Relaxed structures from a DFT study of an O vacancy near the interface of amorphous Al2O3 on amorphous InGaZn4O7

They can include metastable forms and reference structures, such as a clean host or a free molecule. Learned potentials proposed many of the starting structures, and made any amorphous part.

A periodic cell (Al104Ga22In22O309Zn88, charge +1, net moment 1 μB), relaxed in HSE06:
545
Lattice="11 11 0 -11 11 0 0 0 25.5228" pbc="T T T"
Zn 3.571 4.415 0.015
Al -7.392 12.339 0.023
Al 3.618 12.336 0.032
O -5.422 14.976 0.144
Zn 3.559 15.377 0.061
Zn 0.545 1.341 0.197
O -2.457 7.753 0.159
Zn 0.563 12.349 0.201
O 5.509 14.891 0.171
Al -0.313 4.584 0.326
Zn 5.062 8.614 0.341
Al -0.361 15.596 0.327
O -2.475 18.639 0.273
Zn 2.209 6.987 0.358
Zn -0.501 7.902 0.405
Zn -5.922 8.621 0.364
Zn 2.244 17.951 0.357
Zn -0.483 18.898 0.424
Ga -4.356 11.502 0.484
Ga 6.65 11.473 0.49
In -3.658 16.698 0.51
O -4.002 9.735 0.563
O 6.999 9.693 0.56
In -3.436 5.816 0.659
O -7.815 8.825 0.773
O 3.189 8.84 0.753
O 2.984 5.619 1.397
O 5.991 7.148 1.394
O -5.007 7.193 1.418
Zn -2.387 13.316 1.382
Zn 8.608 13.287 1.413
O 2.962 16.596 1.45
O -7.042 12.862 1.678
O 3.96 12.856 1.689
O -0.572 1.557 1.834
O -0.572 12.585 1.841
O -3.241 15.064 2.004
O -3.233 3.978 2.056
O -0.134 4.482 2.11
O 0.859 7.599 2.078
In -3.262 8.445 2.094
In 7.714 8.447 2.117
O -4.12 12.398 2.078
O 6.868 12.35 2.086
O -0.232 15.524 2.137
O 0.831 18.595 2.111
In -5.315 14.183 2.282
In 5.718 14.192 2.272
Zn 4.427 6.513 2.388
Zn 4.445 17.517 2.39
O -2.346 6.587 2.54
Zn 1.363 5.698 2.563
Zn -8.637 8.902 2.618
Zn 2.336 8.918 2.588
Zn 1.338 16.71 2.609
Zn -0.274 10.904 2.797
Zn 10.729 10.907 2.822
O -1.467 9.368 2.92
O -1.473 20.385 2.947
O -9.319 10.685 3.02
O 1.684 10.706 3.02
Ga -7.948 11.956 3.041
Ga 3.066 11.968 3.053
Zn 0.331 2.802 3.151
Zn 0.35 13.774 3.192
O -2.531 17.806 3.217
O 4.779 4.825 3.287
O 4.854 15.87 3.322
Zn -0.516 7.703 3.523
In -2.064 4.826 3.629
O -7.228 7.905 3.635
O 3.762 7.93 3.581
O -4.052 9.574 3.612
O 6.95 9.615 3.627
In -1.994 15.726 3.59
Zn -0.473 18.757 3.591
O 2.171 2.44 3.788
O -6.59 11.005 3.808
O 4.412 11.021 3.848
Zn -4.678 11.626 3.819
O 2.196 13.464 3.798
Zn 6.333 11.661 3.858
O 1.95 5.47 4.442
Zn -5.725 8.947 4.434
Zn 5.242 8.986 4.385
O -5.444 13.512 4.361
O 5.609 13.539 4.355
O 1.91 16.468 4.482
Ga -2.358 10.002 4.561
Ga 8.636 10.012 4.599
O -0.786 3.407 4.689
In 3.385 3.841 4.695
O -0.766 14.361 4.719
In 3.399 14.907 4.663
Zn -5.242 5.717 4.837
O 0.917 8.387 4.847
O -0.711 11.146 4.776
O 10.272 11.142 4.816
Zn -5.294 16.626 4.795
O 0.911 19.406 4.901
O -1.04 6.314 5.012
Zn 2.593 7.327 5.052
O -3.447 15.943 5.132
O -0.974 17.281 5.107
Ga -2.909 17.91 5.117
Zn 2.583 18.314 5.111
Zn 1.015 10.327 5.245
O -3.413 5.027 5.277
Zn -9.991 10.345 5.286
O -3.313 11.427 5.301
O 6.279 7.339 5.352
O 7.691 11.425 5.371
O -4.65 7.372 5.553
In 0.374 4.851 5.738
Zn -6.692 11.513 5.69
Zn 4.286 11.486 5.732
O -2.074 8.634 5.756
O -2.161 19.547 5.78
Ga -2.872 6.872 5.893
Zn -1.561 12.521 5.926
In 0.339 15.844 5.862
Zn 9.43 12.551 5.95
O -6.335 15.581 6.111
O 4.647 15.639 6.094
O 5.12 9.735 6.191
O -5.871 9.781 6.184
O -8.543 11.287 6.184
O 2.431 11.259 6.204
In -4.521 14.204 6.176
In 6.466 14.229 6.182
In -0.258 7.956 6.586
In -0.282 18.985 6.637
O 1.835 3.622 6.659
O 1.816 14.629 6.719
O 3.265 7.735 6.816
O -7.706 7.782 6.846
Zn 6.641 10.825 6.923
Zn -4.328 10.854 6.897
Zn 1.545 1.694 7.034
O -5.627 12.483 7.032
O 5.386 12.476 7.017
Zn 1.546 12.699 7.041
Zn 5.342 8.059 7.09
Zn -5.647 8.166 7.22
O -2.878 13.305 7.164
O 8.207 13.473 7.155
O 0.577 6.187 7.412
O 0.758 9.511 7.436
Zn -8.185 9.64 7.416
Zn 2.815 9.607 7.435
O 0.695 17.292 7.441
O 0.765 20.579 7.423
O -0.269 1.525 7.602
O -0.285 12.542 7.582
O -2.239 6.942 7.715
Zn 4.754 5.103 7.992
Zn 4.722 16.14 7.979
Zn 2.35 6.808 8.217
O -4.677 15.036 8.245
O 6.294 15.075 8.186
O -1.875 15.902 8.164
Zn 2.434 17.858 8.282
O 5.734 6.756 8.423
Zn -1.335 14.035 8.371
Ga 2.004 3.872 8.523
O -5.372 6.795 8.54
O -4.192 9.711 8.452
O 6.863 9.755 8.489
Zn -1.278 2.9 8.555
Zn 0.09 10.891 8.614
Zn -6.769 12.185 8.57
Zn 4.269 12.206 8.586
Ga 2.016 14.859 8.576
Zn -3.563 16.604 8.693
Zn 0.077 21.888 8.663
Zn -3.661 5.669 8.832
Zn -4.036 13.313 8.806
Zn 7.03 13.399 8.813
O -7.139 10.311 8.914
O 3.88 10.321 8.902
O 2.593 13.141 8.912
O -8.424 13.156 8.899
Zn -0.718 5.762 8.971
In 8.486 8.623 8.993
Zn -0.48 16.795 9.032
O 3.168 5.153 9.097
In -2.633 8.558 9.11
O 3.168 16.148 9.143
O -2.179 4.515 9.348
O 0.442 4.061 9.432
O 0.452 15.033 9.492
O -1.454 10.185 9.65
O 2.391 7.756 9.839
O 9.578 10.216 9.771
O 5.719 12.442 9.933
O 2.451 18.755 9.935
O -5.328 12.402 9.953
O -2.388 13.214 10.049
Zn -5.226 10.278 10.108
Zn 5.777 10.28 10.096
O 8.601 13.094 10.103
O 1.233 10.97 10.22
O -3.305 18.075 10.2
O -0.513 7.176 10.275
Zn 5.667 7.3 10.301
O -9.779 10.999 10.264
O -3.423 7.16 10.408
Zn -5.438 7.322 10.404
O -0.418 18.056 10.435
In 2.914 9.623 10.663
In -8.095 9.662 10.695
Ga -2.338 11.458 10.752
Ga 8.6 11.431 10.87
In -8.854 12.734 10.987
In 2.178 12.692 10.991
Ga -2.546 3.728 11.118
Ga 1.133 7.291 11.062
Zn 3.516 5.146 11.209
O 4.846 8.83 11.175
Ga 1.22 18.287 11.182
O -6.167 8.908 11.261
Zn 3.527 16.105 11.252
Zn 0.436 4.433 11.401
Zn -0.161 9.994 11.372
O -3.742 10.535 11.374
O 7.192 10.481 11.428
Ga -5.646 13.427 11.431
Ga 5.448 13.493 11.404
Ga -2.64 14.448 11.431
O -4.41 14.831 11.416
O 6.633 14.93 11.364
Zn 0.437 15.394 11.431
Zn -0.16 21.024 11.428
O -7.304 14.216 11.509
O 3.742 14.185 11.518
Zn -1.988 7.017 11.734
O -1.469 15.807 11.711
Zn -2.012 18.01 11.678
O -1.37 4.982 11.849
O 3.52 11.31 11.826
O -7.496 11.37 11.83
O -6.021 6.185 11.948
O 5.032 6.173 11.861
O 1.753 5.797 12.046
O 1.25 8.839 12.039
O -1.072 11.549 12.052
O 1.765 16.747 12.109
O 1.256 19.876 12.091
O 0.735 2.686 12.175
O 9.819 11.451 12.23
O 0.816 13.673 12.224
O -1.552 8.738 12.635
O -1.582 19.666 12.655
Zn -4.507 5.327 12.792
Zn -4.544 16.289 12.801
O -2.519 2.681 12.906
Zn 4.783 7.871 12.927
Zn -6.249 7.882 12.99
Zn 7.792 9.636 13.044
Zn -3.231 9.652 13.014
O -2.555 13.477 13.027
O 5.666 12.654 13.14
Ga -0.8 2.012 13.158
O -5.407 12.619 13.182
Ga -0.734 12.981 13.182
Al 4.171 11.534 13.42
Al -6.919 11.533 13.457
O -2.967 17.241 13.544
O -2.976 6.286 13.606
Zn 0.064 8.606 13.68
Zn -1.293 16.306 13.72
Zn 0.028 19.602 13.704
Zn -1.317 5.32 13.802
O 3.068 7.539 13.866
O 3.024 18.536 13.893
Al 2.044 6.093 14.027
O 6.383 8.326 14.092
O -4.625 8.381 14.091
Ga 7.139 13.451 14.13
Zn -6.698 14.248 14.105
Zn 4.344 14.255 14.099
Al 2.034 17.06 14.053
Zn 1.564 2.719 14.165
O 2.744 4.445 14.238
O 0.258 6.698 14.234
Ga -3.948 13.343 14.216
Zn 1.645 13.656 14.175
O 0.223 17.665 14.194
O 4.271 9.977 14.326
O 3.254 12.638 14.328
O -7.838 12.665 14.323
O 6.203 15.094 14.349
O 2.754 15.416 14.255
O -0.447 3.773 14.407
O -6.778 9.987 14.36
O -0.507 14.72 14.36
O -4.798 15.051 14.353
O 0.191 1.283 14.468
O 0.245 12.235 14.47
O -3.775 10.691 14.622
O 7.23 10.651 14.63
Al 2.899 8.92 14.939
O 1.278 9.628 14.854
Al -3.387 18.308 14.938
O 1.242 20.637 14.872
Al -3.43 7.343 14.977
Al -8.144 8.913 14.968
Al -5.196 9.787 15.256
Al 5.821 9.753 15.252
Al -10.631 11.018 15.584
Al 0.395 10.979 15.599
O -3.214 12.877 15.842
O 7.805 12.902 15.783
O -1.906 18.815 15.81
O -1.963 7.837 15.856
O 4.367 5.691 16.01
O 1.859 6.035 15.988
O -1.273 10.423 15.98
O 9.716 10.425 15.975
Al -2.863 11.172 16.026
Al 8.133 11.195 16.005
O 4.328 16.698 16.019
O 1.788 16.999 15.968
Al 0.151 17.716 16.027
Al -0.226 3.798 16.124
Al 0.224 6.728 16.058
Al -0.253 14.767 16.086
Al -5.092 15.777 16.064
Al 5.892 15.796 16.066
Al 2.976 4.447 16.151
O -4.223 6.403 16.208
O -6.399 14.239 16.172
O 4.609 14.259 16.176
Al 2.957 15.444 16.154
O -4.137 17.366 16.202
O 1.503 3.277 16.272
O 1.484 14.254 16.252
O -0.92 16.408 16.546
O -0.862 5.446 16.606
O -7.825 8.394 16.609
O 3.207 8.416 16.59
O -5.662 11.171 16.563
O 5.336 11.16 16.562
O -4.638 8.909 16.696
O 6.391 8.897 16.697
O -3.593 4.187 16.981
Al -1.264 8.959 16.983
O -3.621 15.154 16.998
Al -1.264 19.961 16.97
O 0.347 8.207 17.066
O 0.92 11.53 17.099
O -10.109 11.559 17.091
Al -6.157 12.782 17.136
Al 4.848 12.785 17.112
O 0.326 19.173 17.076
O -1.146 13.876 17.244
O -1.155 2.912 17.254
Al 3.509 6.504 17.391
Al 3.514 17.494 17.422
Al 1.622 2.013 17.538
Al 1.62 13.006 17.535
Al 7.962 13.561 17.53
Al -2.463 16.372 17.515
Al -2.413 5.361 17.562
Al -3.04 13.549 17.562
O 7.734 11.008 17.741
Al -4.581 7.451 17.783
Al 6.425 7.46 17.784
Al 1.941 8.664 17.826
O -3.264 10.983 17.757
Al 1.909 19.631 17.842
O 3.071 4.74 17.929
O -7.718 12.526 17.946
O 3.291 12.542 17.941
O 3.052 15.732 17.933
Al -4.924 10.235 17.983
Al 6.081 10.247 17.975
O -4.834 13.332 18.235
O 6.175 13.347 18.21
O -5.974 6.548 18.44
O 5.028 6.56 18.416
O -3.214 6.595 18.554
O 2.419 7.201 18.618
O -3.219 17.6 18.552
O 2.417 18.185 18.641
O -1.509 9.425 18.678
O -1.521 20.427 18.669
O -8.799 10.022 18.84
O 1.092 2.951 18.929
O 2.235 10.033 18.851
O 1.097 13.945 18.928
Al -0.801 3.072 19.108
O -1.826 4.577 19.119
O -5.027 8.807 19.075
O 5.969 8.822 19.064
O -2.201 12.894 19.094
O 8.795 12.897 19.082
Al -0.796 14.077 19.095
O -1.835 15.575 19.075
Al -2.06 11.131 19.248
Al 8.935 11.137 19.242
Al -7.686 11.324 19.246
O -5.927 11.116 19.321
O 5.089 11.135 19.329
Al 3.33 11.353 19.254
Al 2.501 4.195 19.476
Al 2.507 15.185 19.487
Al -5.277 14.104 19.735
Al 5.738 14.097 19.725
O -4.55 4.691 20.06
O 1.129 5.292 20.07
Al -5.813 5.928 20.083
Al 5.184 5.94 20.06
Al -0.994 8.504 20.072
O -7.076 14.111 20.088
O 3.941 14.107 20.106
O -4.558 15.697 20.056
O 1.136 16.284 20.084
Al -2.817 16.622 20.131
Al -1.005 19.51 20.07
Al -2.829 5.629 20.154
O 0.73 8.41 20.152
O 0.721 19.401 20.158
Al 2.018 6.961 20.323
O -0.325 11.245 20.263
O 10.665 11.237 20.272
Al 2.025 17.949 20.345
Al -9.828 10.135 20.424
Al 1.185 10.143 20.422
O -1.684 7.003 20.468
O -1.687 18.005 20.457
O 3.565 5.584 20.621
Al -5.963 8.636 20.568
Al 5.026 8.657 20.551
O -3.254 10.804 20.56
O 7.76 10.804 20.569
O 3.568 16.572 20.643
O -8.562 11.409 20.79
O 2.441 11.431 20.791
O -0.473 3.01 20.946
Al -4.909 11.338 20.851
Al 6.108 11.345 20.862
O -0.47 14.022 20.939
O -7.691 8.325 20.983
O 3.304 8.34 20.967
O -5.134 13.056 21.148
O -5.151 7.152 21.192
O 5.848 7.172 21.166
O 5.898 13.066 21.151
Al 0.563 4.347 21.416
Al 0.579 15.34 21.428
O -1.479 9.188 21.649
Al -0.259 1.411 21.676
O -5.711 9.982 21.657
O 5.299 9.983 21.657
Al -0.257 12.419 21.664
O -1.49 20.174 21.662
Al -6.803 13.613 21.822
Al 4.248 13.632 21.849
O 2.183 3.744 22.03
O -2.636 5.549 22.026
O -2.605 16.522 21.996
O 1.825 6.636 22.124
O 2.195 14.752 22.056
O 1.834 17.628 22.146
Al -1.983 7.294 22.191
Al -2.603 10.476 22.224
Al 8.397 10.472 22.246
Al -1.973 18.274 22.185
O -10.063 10.065 22.367
O 0.946 10.079 22.361
Al 3.267 5.336 22.483
O -1.768 12.117 22.515
O 9.241 12.101 22.548
Al 3.284 16.326 22.514
Al -8.664 11.304 22.584
Al 2.342 11.328 22.583
Al 2.964 8.068 22.731
Al -8.023 8.056 22.751
O -7.063 12.138 22.774
O 3.954 12.149 22.779
O -6.322 15.059 22.779
O 4.711 15.075 22.825
O 1.066 1.611 22.935
O 1.054 12.623 22.94
O -0.221 4.808 22.952
Al 5.952 7.226 23.034
O -3.378 7.94 22.999
O 7.64 7.88 23.036
O -4.169 11.312 22.993
O 6.835 11.316 22.996
O -0.204 15.785 22.971
O 4.196 6.826 23.135
Al -5.029 7.21 23.081
O -6.79 6.816 23.168
Al -2.051 4.584 23.34
O -0.573 7.49 23.268
Al -2.038 15.557 23.311
O -0.57 18.47 23.275
Al -0.392 9.307 23.361
Al -5.941 10.558 23.378
Al 5.063 10.561 23.378
O -3.452 14.36 23.361
O 7.553 14.374 23.404
Al -0.393 20.287 23.366
O -7.75 9.832 23.486
O 3.255 9.843 23.474
Al -3.103 12.644 23.53
Al 7.896 12.655 23.548
Al 0.812 6.352 23.638
Al 0.821 17.343 23.656
Al 1.651 3.261 23.766
Al 1.631 14.272 23.783
O -2.044 9.944 23.891
O 8.947 9.894 23.917
Al -4.981 15.179 23.909
Al 6.037 15.213 24.006
O 2.272 5.085 24.064
O 5.754 8.845 24.074
O -5.255 8.862 24.087
O 2.275 16.089 24.098
O -4.511 16.845 24.091
O -4.461 5.873 24.21
O 1.927 7.867 24.199
O 1.931 18.855 24.22
Al -3.313 8.89 24.544
Al 7.698 8.823 24.575
O -7.963 13.748 24.758
O 2.996 13.73 24.776
Al -8.892 9.56 24.999
Al 2.108 9.57 24.981
O 0.404 3.164 25.096
O -1.926 4.736 25.12
O 0.289 9.531 25.072
O -5.956 11.416 25.072
O 5.046 11.391 25.081
O 0.379 14.178 25.123
O -1.966 15.744 25.093
O 0.286 20.515 25.081
O -2.988 12.482 25.253
O 8.02 12.451 25.267
O 0.338 6.151 25.405
O 0.33 17.146 25.425
O -8.838 11.317 25.481
O 2.167 11.316 25.485
